Relaxed structures from a DFT study of the gas-phase oxidative addition CuI + SiH2Cl2 → CuH(SiHCl2)I

They can include metastable forms and fragments. Learned potentials proposed many of the starting structures.

A free molecule (2 Cl, 1 Cu, 2 H, 1 I and 1 Si atoms, triplet), relaxed in ωB97X-D3(BJ):
7
pbc="F F F"
Cu -1.224 0.536 -0.619
Cl 1.006 1.388 1.984
Si 0.803 -0.091 0.569
H 2.076 -0.168 -0.169
Cl 0.448 -1.864 1.509
H -2.558 1.206 -0.924
I -0.551 -1.008 -2.349
